Relaxed surfaces of SrAu3 (Pnma)

Miller indices refer to the conventional cell with roughly a = 8.2 Å, b = 7.9 Å, c = 5.8 Å. A slab's termination, or an adsorbate's site, needn't be the most stable one. Unless it was free, the lattice is the bulk crystal's, which may come from another functional.

A (211) slab (48 Au and 16 Sr atoms), relaxed in r2SCAN+rVV10 with the first 28 atoms held:
64
Lattice="9.641 0 0 -2.7148 12.2761 0 0 0 27.5435" pbc="T T F"
Au 6.601 2.957 11.617
Sr -0.239 4.657 11.659
Au 4.116 7.18 11.711
Au 6.832 0.239 11.815
Au 4.167 0.83 11.896
Sr -1.597 11.155 12.072
Sr 2.345 9.911 12.431
Au -0.704 7.961 12.606
Au 6.272 8.551 12.687
Au 8.988 1.611 12.791
Sr 3.702 4.133 12.843
Au 6.503 5.833 12.886
Au 2.011 1.611 13.388
Au 1.683 6.614 13.781
Au 5.243 10.967 13.762
Au 7.629 3.694 14.156
Sr 5.938 1.172 14.7
Au 0.423 11.748 14.657
Au 0.653 3.694 14.752
Au 0.654 9.03 14.856
Au -2.011 9.62 14.937
Sr 4.581 7.67 15.113
Sr -1.118 6.426 15.471
Au 5.474 4.475 15.647
Au 2.809 5.066 15.728
Au 2.81 10.401 15.832
Sr 0.239 0.648 15.884
Au 3.04 2.348 15.927
Au 5.267 10.153 8.086
Au 1.686 1.104 8.281
Au 0.597 3.587 8.597
Sr 2.887 8.2 8.602
Au -1.864 10.712 8.837
Au 0.051 6.254 8.938
Sr 4.548 2.296 9.066
Au 7.642 4.207 9.113
Au 3.166 11.44 9.32
Sr 8.505 1.014 9.367
Sr 6.917 7.654 9.672
Au 0.548 11.61 9.653
Au 2.697 4.954 9.811
Au 0.049 8.96 9.823
Au 5.358 5.088 10.239
Au 1.826 2.342 10.801
Au 5.041 10.046 10.829
Au 1.51 7.151 11.151
Au 5.416 10.43 16.393
Au 7.815 2.963 16.742
Au 1.885 7.535 16.714
Au 4.283 0.217 17.304
Au 6.944 0.351 17.733
Au 6.877 8.621 17.72
Au 6.379 5.971 17.891
Sr 0.009 9.927 17.871
Sr 1.136 4.291 18.177
Au 3.761 6.141 18.223
Au 1.999 1.098 18.431
Sr 5.093 3.009 18.477
Au 6.875 11.327 18.605
Au -0.851 6.869 18.707
Au 9.044 1.718 18.946
Sr 4.039 9.381 18.942
Au 7.955 4.201 19.262
Au 1.659 7.428 19.457

A (121) slab (48 Au and 16 Sr atoms), relaxed in r2SCAN+rVV10 with the first 24 atoms held:
64
Lattice="9.9253 0 0 3.1976 12.1593 0 0 0 26.9314" pbc="T T F"
Au 4.732 4.866 11.338
Au 1.83 3.662 11.484
Sr 4.326 1.549 11.677
Au 9.107 5.5 11.858
Sr 6.37 7.874 11.879
Au 11.293 10.389 12.015
Au 9.504 8.192 12.14
Au 5.744 11.023 12.536
Au 9.489 2.989 12.86
Au 3.634 9.171 12.944
Au 7.379 1.136 13.268
Au 3.619 3.968 13.664
Au 1.83 1.77 13.788
Sr 6.753 4.285 13.924
Au 4.015 6.659 13.945
Sr 8.797 10.611 14.127
Au 11.293 8.497 14.32
Au 8.391 7.293 14.466
Sr 10.887 5.179 14.659
Au 5.744 9.13 14.84
Sr 12.931 11.505 14.861
Au 4.732 1.861 14.997
Au 6.14 11.822 15.121
Au 9.107 2.494 15.518
Au 3.633 9.01 7.582
Sr 6.72 8.897 8.162
Au 3.829 11.751 8.188
Sr 5.597 3.179 8.342
Au 11.691 6.968 8.292
Au 8.433 1.374 8.507
Au 5.175 0.051 8.633
Sr 10.937 10.13 8.755
Sr 9.795 4.206 8.936
Au 2.429 1.846 9.048
Au 4.549 6.782 9.04
Au 2.944 4.525 9.079
Au 9.205 7.385 9.454
Au 6.993 5.688 9.752
Au 6.045 11.414 9.833
Au 4.016 9.495 10.264
Au 6.989 0.393 10.688
Au 8.338 10.261 10.811
Au 7.326 3.167 10.967
Sr 0.205 0.582 11.105
Sr 2.225 6.908 11.284
Au 6.963 0.659 15.928
Au 6.087 6.652 15.873
Au 4.321 4.38 16.252
Au 8.383 5.389 16.628
Au 10.104 7.874 16.553
Sr 3.299 7.762 17.051
Au 7.924 11.542 17.16
Sr 2.454 1.756 17.349
Au 5.379 10.491 17.395
Au 9.28 0.962 17.802
Sr 6.772 3.038 17.935
Au 10.009 3.606 17.951
Au 10.376 11.262 18.115
Sr 7.528 8.329 18.219
Au 2.651 4.761 18.347
Au 5.335 5.819 18.445
Au 2.994 10.501 18.457
Au 10.269 6.185 18.666
Au 10.826 8.781 19.035

A (011) slab (36 Au and 12 Sr atoms), relaxed in r2SCAN+rVV10 with the first 16 atoms held:
48
Lattice="8.07 0 0 0 9.641 0 0 0 28.1028" pbc="T T F"
Sr 7.796 1.118 12.325
Sr 4.309 5.938 12.325
Au 2.611 3.04 12.405
Au 1.424 7.861 12.405
Au 5.009 2.011 13.519
Au 7.096 6.832 13.519
Au 6.646 4.167 13.911
Au 5.459 8.988 13.911
Au 2.611 0.653 14.192
Au 1.424 5.474 14.192
Au 0.974 2.809 14.584
Au 3.061 7.629 14.584
Au 6.646 1.78 15.698
Au 5.459 6.601 15.698
Sr 3.761 3.702 15.777
Sr 0.274 8.523 15.777
Sr 4.341 2.465 7.817
Sr 7.764 7.286 7.817
Au 1.343 4.712 8.06
Au 2.692 9.533 8.06
Au 7.082 3.57 8.739
Au 5.023 8.39 8.739
Au 6.707 0.866 9.298
Au 5.398 5.686 9.298
Au 1.328 2.031 9.466
Au 2.707 6.852 9.466
Au 3.141 4.124 10.006
Au 0.893 8.945 10.006
Au 5.556 3.07 11.002
Au 6.549 7.89 11.002
Sr 3.756 0.245 11.137
Sr 0.279 5.066 11.137
Sr 7.791 4.575 16.966
Sr 4.314 9.395 16.966
Au 1.521 1.751 17.1
Au 2.514 6.571 17.1
Au 7.176 0.696 18.097
Au 4.928 5.517 18.097
Au 5.363 2.789 18.637
Au 6.742 7.61 18.637
Au 2.672 3.955 18.805
Au 1.363 8.775 18.805
Au 3.047 1.251 19.364
Au 0.988 6.071 19.364
Au 5.378 0.108 20.043
Au 6.727 4.929 20.043
Sr 0.306 2.355 20.286
Sr 3.729 7.176 20.286

A (211) slab (48 Au and 16 Sr atoms), relaxed in r2SCAN+rVV10 with the first 26 atoms held:
64
Lattice="9.641 0 0 -2.7148 12.2761 0 0 0 27.1879" pbc="T T F"
Au 3.886 9.928 11.636
Au 4.116 1.875 11.73
Sr 6.687 11.629 11.678
Au 4.117 7.21 11.834
Au 1.453 7.801 11.915
Sr 8.044 5.85 12.091
Sr 2.345 4.606 12.45
Au 8.937 2.656 12.625
Au 6.272 3.246 12.706
Au 6.273 8.582 12.81
Au 6.503 0.528 12.905
Sr 0.988 11.104 12.862
Au -0.703 8.582 13.407
Au 1.683 1.309 13.8
Au 5.243 5.662 13.781
Au 4.915 10.665 14.175
Au 0.423 6.443 14.676
Sr 3.224 8.143 14.719
Au -2.062 10.665 14.771
Au 0.654 3.725 14.875
Au 7.63 4.315 14.956
Sr 4.581 2.365 15.132
Sr 8.523 1.121 15.491
Au 2.759 11.446 15.666
Au 0.094 12.037 15.747
Au 2.81 5.096 15.851
Au 4.483 0.803 7.979
Au 5.258 5.149 8.121
Au -1.013 8.095 8.269
Sr 2.694 3.203 8.492
Au -2.096 10.598 8.616
Au 7.806 5.428 8.767
Au -0.022 0.981 8.984
Sr 1.811 9.319 9.029
Au 4.935 11.166 9.094
Au 3.14 6.282 9.36
Sr 5.82 8.052 9.407
Sr 6.753 2.399 9.464
Au 0.525 6.296 9.692
Au -0.098 3.648 9.942
Au -0.02 11.928 9.886
Au 2.706 12.03 10.357
Au 4.966 4.695 10.841
Au -0.886 9.309 10.813
Au 1.526 1.868 11.13
Sr 7.13 7.668 15.873
Au 0.38 9.296 15.959
Au 5.464 5.066 16.426
Au 1.905 2.258 16.787
Au 5.084 10.175 16.884
Au 1.549 7.13 17.354
Sr -0.223 4.672 17.729
Au 4.211 7.329 17.688
Au 6.656 3.017 17.78
Au 6.804 0.291 17.967
Au 4.13 0.878 18.033
Sr -1.745 11.298 18.154
Au -0.708 8.113 18.44
Sr 2.36 9.939 18.486
Au 9.009 1.726 18.653
Au 6.764 5.949 18.688
Au 6.331 8.663 18.752
Sr 3.848 4.142 18.863
Au 1.939 1.754 19.483

A (121) slab (48 Au and 16 Sr atoms), relaxed in r2SCAN+rVV10 with the first 26 atoms held:
64
Lattice="9.9253 0 0 3.1976 12.1593 0 0 0 27.4118" pbc="T T F"
Au 8.391 10.299 11.61
Sr 0.192 0.654 11.747
Au 7.379 3.029 11.768
Sr 2.236 6.98 11.949
Au 4.732 4.866 12.142
Au 1.83 3.662 12.288
Sr 4.326 1.549 12.481
Au 9.107 5.5 12.662
Sr 6.37 7.874 12.683
Au 11.293 10.389 12.82
Au 9.504 8.192 12.944
Au 5.744 11.023 13.34
Au 9.489 2.989 13.664
Au 3.634 9.171 13.748
Au 7.379 1.136 14.072
Au 3.619 3.968 14.468
Au 1.83 1.77 14.592
Sr 6.753 4.285 14.728
Au 4.015 6.659 14.75
Sr 8.797 10.611 14.931
Au 11.293 8.497 15.124
Au 8.391 7.293 15.27
Sr 10.887 5.179 15.463
Au 5.744 9.13 15.644
Sr 12.931 11.505 15.665
Au 4.732 1.861 15.802
Au 9.46 7.766 7.704
Au 7.528 5.751 8.042
Au 3.641 8.939 8.532
Sr 6.77 8.868 8.804
Au 1.868 6.81 8.914
Au 3.855 11.717 8.938
Sr 5.665 3.311 8.965
Au 8.361 1.234 9.215
Sr 10.834 10.131 9.375
Au 5.104 0.226 9.486
Sr 9.776 4.13 9.58
Au 2.558 1.763 9.746
Au 4.616 6.674 9.797
Au 2.923 4.442 9.883
Au 9.28 7.259 10.375
Au 6.06 11.32 10.624
Au 6.979 5.589 10.746
Au 3.844 9.693 11.124
Au 6.983 0.336 11.477
Au 6.14 11.823 15.934
Au 9.279 2.466 16.288
Au 6.144 6.571 16.666
Au 7.063 0.839 16.788
Au 3.843 4.9 17.037
Au 10.2 7.717 17.529
Au 8.507 5.485 17.615
Au 10.565 10.396 17.666
Sr 3.347 8.029 17.832
Au 8.019 11.933 17.926
Sr 2.289 2.028 18.037
Au 4.762 10.925 18.197
Sr 7.458 8.848 18.447
Au 9.268 0.442 18.474
Au 11.254 5.349 18.498
Sr 6.353 3.291 18.608
Au 9.482 3.221 18.879
Au 5.595 6.408 19.37
Au 3.663 4.393 19.708

A (212) slab (60 Au and 20 Sr atoms), relaxed in r2SCAN+rVV10 with the first 30 atoms held:
80
Lattice="9.9253 0 0 -3.3639 16.1343 0 0 0 26.3479" pbc="T T F"
Sr 8.963 4.047 11.087
Au 0.422 0.143 11.514
Au -1.83 13.785 11.455
Au 0.436 12.256 11.552
Au 5.194 9.849 11.777
Sr 3.556 0.263 11.906
Au 0.818 6.758 11.861
Sr 3.172 4.384 12.194
Au 2.546 14.023 12.239
Au -1.83 10.932 12.323
Au 2.928 8.526 12.549
Au 6.306 4.504 12.587
Au 5.194 6.997 12.646
Sr 7.69 0.6 13.013
Au 2.546 11.171 13.108
Au 0.818 2.227 13.24
Sr 5.599 12.798 13.335
Au 8.096 6.402 13.702
Au 0.436 4.873 13.799
Au 6.983 8.895 13.761
Au 5.194 2.466 14.025
Au -2.546 15.509 14.109
Sr 0.192 9.014 14.153
Sr -0.192 13.135 14.442
Au 2.546 6.64 14.487
Au 8.096 3.549 14.571
Au 2.928 1.142 14.796
Au 2.942 13.255 14.834
Au 1.83 15.748 14.893
Sr 4.326 9.351 15.26
Au 6.412 12.489 7.653
Sr 6.463 2.804 7.884
Au -0.361 3.029 8.172
Au 6.438 7.311 8.219
Au 1.758 9.733 8.249
Au 8.478 5.537 8.438
Sr -2.413 15.317 8.548
Au 3.843 0.842 8.924
Au 5.84 9.786 8.916
Sr -0.974 11.238 8.877
Au 0.33 7.54 9.178
Au 3.746 3.622 9.264
Au 1.383 5.004 9.284
Sr 3.573 7.459 9.594
Au 0.445 14.235 9.585
Au 8.418 1.081 9.688
Sr 3.154 11.947 9.833
Au 5.939 5.171 9.905
Au 1.559 2.159 10.05
Au 2.729 15.808 10.061
Au 6.222 12.024 10.369
Au 5.028 14.464 10.658
Au 5.937 2.356 10.923
Sr 7.705 7.911 10.873
Au 0.749 9.558 11.039
Au 2.614 3.84 15.309
Au 7.352 11.043 15.425
Sr 5.585 5.487 15.475
Au 4.898 15.069 15.69
Au 7.067 1.374 15.979
Au 1.805 11.239 16.298
Au -2.729 13.725 16.287
Au 7.35 8.228 16.443
Sr 0.21 1.451 16.515
Au 4.871 12.318 16.66
Sr -0.209 5.94 16.754
Au -0.445 15.298 16.763
Au 1.981 8.394 17.064
Au -0.382 9.777 17.084
Au 3.034 5.859 17.17
Au 7.449 3.612 17.432
Au -0.479 12.556 17.424
Sr 4.338 2.161 17.471
Sr 2.413 14.216 17.8
Au 4.811 7.861 17.91
Au 1.606 3.665 18.099
Au 6.851 6.087 18.129
Au 3.725 10.369 18.176
Sr 6.826 10.594 18.464
Au 6.878 0.909 18.695

A (031) slab (60 Au and 20 Sr atoms), relaxed in r2SCAN+rVV10 with the first 32 atoms held:
80
Lattice="8.07 0 0 0 18.9749 0 0 0 26.6094" pbc="T T F"
Au 6.646 3.57 11.15
Au 5.459 13.057 11.15
Sr 7.796 0.135 11.253
Sr 4.309 9.622 11.253
Au 5.459 6.566 11.524
Au 6.646 16.053 11.524
Au 5.009 1.497 11.859
Au 7.096 10.984 11.859
Au 0.974 2.712 12.4
Au 3.061 12.2 12.4
Au 2.611 7.13 12.735
Au 1.424 16.618 12.735
Sr 3.761 4.074 13.007
Sr 0.274 13.562 13.007
Au 2.611 0.639 13.109
Au 1.424 10.126 13.109
Au 6.646 8.849 13.5
Au 5.459 18.336 13.5
Sr 7.796 5.413 13.603
Sr 4.309 14.901 13.603
Au 6.646 2.357 13.874
Au 5.459 11.845 13.874
Au 5.009 6.775 14.209
Au 7.096 16.263 14.209
Au 0.974 7.991 14.75
Au 3.061 17.478 14.75
Au 1.424 2.921 15.085
Au 2.611 12.409 15.085
Sr 3.761 9.353 15.357
Sr 0.274 18.84 15.357
Au 2.611 5.918 15.459
Au 1.424 15.405 15.459
Au 3.268 1.317 7.905
Au 0.767 10.805 7.905
Au 1.342 5.824 8.18
Au 2.693 15.312 8.18
Sr 0.338 2.84 8.434
Sr 3.697 12.327 8.434
Au 2.894 9.201 8.528
Au 1.141 18.688 8.528
Sr 4.248 4.209 8.945
Au 5.441 7.976 8.899
Sr 7.857 13.696 8.945
Au 6.664 17.463 8.899
Au 5.785 1.189 9.046
Au 6.32 10.677 9.046
Au 6.945 5.674 9.389
Au 5.16 15.161 9.389
Au 3.083 6.895 10.026
Au 0.952 16.383 10.026
Sr 0.258 8.321 10.399
Sr 3.777 17.808 10.399
Au 2.622 1.856 10.474
Au 1.413 11.343 10.474
Au 1.407 4.912 10.874
Au 2.628 14.399 10.874
Au 5.442 4.575 15.735
Au 6.663 14.063 15.735
Au 6.657 7.632 16.135
Au 5.448 17.119 16.135
Sr 4.293 1.167 16.21
Sr 7.812 10.654 16.21
Au 7.118 2.592 16.583
Au 4.987 12.08 16.583
Au 2.91 3.814 17.22
Au 1.125 13.301 17.22
Au 1.75 8.298 17.564
Au 2.285 17.786 17.564
Au 1.406 1.512 17.711
Sr 0.213 5.279 17.664
Au 2.629 10.999 17.711
Sr 3.822 14.766 17.664
Au 6.929 0.287 18.081
Au 5.176 9.774 18.081
Sr 4.373 6.648 18.176
Sr 7.732 16.135 18.176
Au 5.377 3.663 18.43
Au 6.728 13.151 18.43
Au 7.303 8.17 18.704
Au 4.802 17.658 18.704

A (100) slab (24 Au and 8 Sr atoms), relaxed in r2SCAN+rVV10 with the first 14 atoms held:
32
Lattice="5.7782 0 0 0 7.7176 0 0 0 30.9925" pbc="T T F"
Au 2.11 5.788 12.436
Au 3.393 0.438 12.885
Au 3.393 3.42 12.885
Au 0.504 4.297 14.073
Au 0.504 7.279 14.073
Au 4.999 1.929 14.522
Sr 3.601 5.788 15.223
Sr 2.178 1.929 15.77
Au 0.779 5.788 16.471
Au 5.274 0.438 16.92
Au 5.274 3.42 16.92
Au 2.385 4.297 18.108
Au 2.385 7.279 18.108
Au 3.668 1.929 18.557
Sr 2.428 1.929 7.848
Au 0.701 5.788 8.433
Au 5.506 0.543 8.818
Au 5.506 3.315 8.818
Au 2.277 4.233 10.071
Au 2.277 7.343 10.071
Au 3.759 1.929 10.504
Sr 5.005 5.788 11.092
Sr 0.765 1.929 11.769
Sr 5.013 5.788 19.224
Sr 0.773 1.929 19.9
Au 2.019 5.788 20.489
Au 3.501 0.374 20.922
Au 3.501 3.485 20.922
Au 0.272 4.402 22.174
Au 0.272 7.174 22.174
Au 5.077 1.929 22.56
Sr 3.35 5.788 23.145

A (131) slab (60 Au and 20 Sr atoms), relaxed in r2SCAN+rVV10 with the first 22 atoms held:
80
Lattice="9.9253 0 0 -0.1663 16.0688 0 0 0 25.9565" pbc="T T F"
Au 6.998 4.899 11.318
Au 8.391 9.731 11.264
Sr 7.523 13.242 11.487
Sr 2.236 6.533 12.213
Au 1.368 10.045 12.436
Au 2.761 14.877 12.382
Au 7.379 2.617 12.768
Au 4.732 4.492 12.795
Sr 6.37 7.548 12.769
Au 5.744 10.764 12.83
Au 9.504 7.908 12.966
Au 6.817 15.988 12.991
Au 0.652 13.133 13.127
Sr 0.192 0.279 13.188
Au 1.83 3.336 13.162
Au 9.107 5.211 13.189
Au 5.027 13.852 13.521
Au 3.634 9.019 13.574
Sr 4.326 1.294 13.744
Sr 8.797 10.654 14.469
Au 9.489 2.929 14.639
Au 7.929 14.165 14.692
Sr 8.918 14.078 7.793
Au 9.474 6.465 7.916
Au 7.967 1.801 8.112
Au 2.614 2.302 8.442
Au 3.67 7.86 8.382
Au 3.905 10.638 8.395
Au 1.765 12.397 8.369
Sr 3.16 15.203 8.399
Au 6.356 15.589 8.517
Au 7.629 4.476 8.568
Sr 6.788 7.837 8.703
Au 0.507 0.618 8.753
Au 8.285 11.237 8.772
Au 5.675 12.957 8.816
Sr 0.943 9.131 9.112
Au 1.924 5.861 9.191
Sr 5.606 2.378 9.989
Au 6.047 10.539 10.132
Au 4.677 5.973 10.198
Sr 9.803 3.351 10.399
Au 0.643 14.604 10.54
Au 8.34 0.235 10.578
Au 9.192 6.526 10.614
Au 2.952 3.797 10.704
Au 0.276 11.865 10.685
Au 3.868 8.94 10.88
Au 5.044 15.191 10.917
Au 2.48 1.115 11.029
Sr 3.408 12.177 11.072
Au 4.081 6.713 14.928
Sr 2.988 11.719 14.884
Au 1.352 8.705 15.039
Au 2.527 14.956 15.077
Au 7.295 1.301 15.342
Au 3.61 4.031 15.252
Au 6.119 12.031 15.272
Au 8.147 7.592 15.378
Au 5.753 9.292 15.417
Sr 6.684 4.476 15.558
Au 1.885 1.854 15.758
Au 0.348 13.358 15.824
Sr 0.956 5.449 15.968
Au 4.638 1.966 16.765
Sr 5.452 14.765 16.844
Au 0.721 10.94 17.141
Au 6.054 7.209 17.203
Au 8.036 12.659 17.185
Sr 9.532 16.059 17.254
Au 8.858 3.352 17.388
Au 0.039 8.308 17.439
Au 3.947 5.525 17.514
Sr 3.235 8.693 17.557
Au 4.63 11.499 17.587
Au 2.491 13.258 17.562
Au 2.725 16.036 17.574
Au 8.52 6.026 17.844
Au 7.012 1.363 18.04
Sr 7.403 9.818 18.164

A (201) slab (48 Au and 16 Sr atoms), relaxed in r2SCAN+rVV10 with the first 26 atoms held:
64
Lattice="7.7176 0 0 0 14.0952 0 0 0 28.2362" pbc="T T F"
Au 0.438 8.276 11.688
Au 3.42 8.276 11.688
Au 5.788 6.967 12.055
Au 1.929 10.53 12.111
Sr 1.929 5.419 12.281
Sr 5.788 3.939 12.647
Au 5.788 12.923 12.817
Au 1.929 2.391 12.873
Au 4.297 1.082 13.24
Au 7.279 1.082 13.24
Sr 5.788 9.784 13.486
Au 0.438 12.128 13.92
Au 3.42 12.128 13.92
Au 4.297 6.587 14.316
Au 7.279 6.587 14.316
Sr 1.929 8.931 14.75
Au 0.438 3.539 14.997
Au 3.42 3.539 14.997
Au 5.788 2.229 15.363
Au 1.929 5.792 15.419
Sr 1.929 0.682 15.589
Sr 5.788 13.297 15.955
Au 5.788 8.186 16.125
Au 1.929 11.749 16.181
Au 4.297 10.44 16.548
Au 7.279 10.44 16.548
Au 4.432 1.781 7.93
Au 7.144 1.781 7.93
Sr 1.929 4.295 8.19
Au 1.929 1.185 8.581
Au 0.36 13.07 8.606
Au 3.499 13.07 8.606
Au 5.788 11.608 8.681
Sr 1.929 10.33 9.031
Au 5.788 3.706 9.36
Au 1.929 7.232 9.442
Sr 5.788 8.575 9.411
Au 4.183 5.774 10.059
Au 7.393 5.774 10.059
Sr 5.788 0.425 10.281
Au 0.446 2.881 10.608
Au 3.413 2.881 10.608
Au 4.328 11.262 11.009
Au 7.248 11.262 11.009
Sr 1.929 13.711 11.408
Sr 5.788 5.004 16.828
Au 0.469 7.454 17.228
Au 3.389 7.454 17.228
Au 4.305 1.739 17.629
Au 7.272 1.739 17.629
Sr 1.929 4.195 17.955
Au 0.325 12.942 18.177
Au 3.534 12.942 18.177
Sr 1.929 10.141 18.825
Au 5.788 11.483 18.794
Au 1.929 0.914 18.877
Sr 5.788 8.385 19.205
Au 4.218 5.646 19.63
Au 7.358 5.646 19.63
Au 1.929 7.108 19.555
Au 5.788 3.436 19.655
Sr 5.788 0.325 20.046
Au 0.573 2.839 20.306
Au 3.285 2.839 20.306
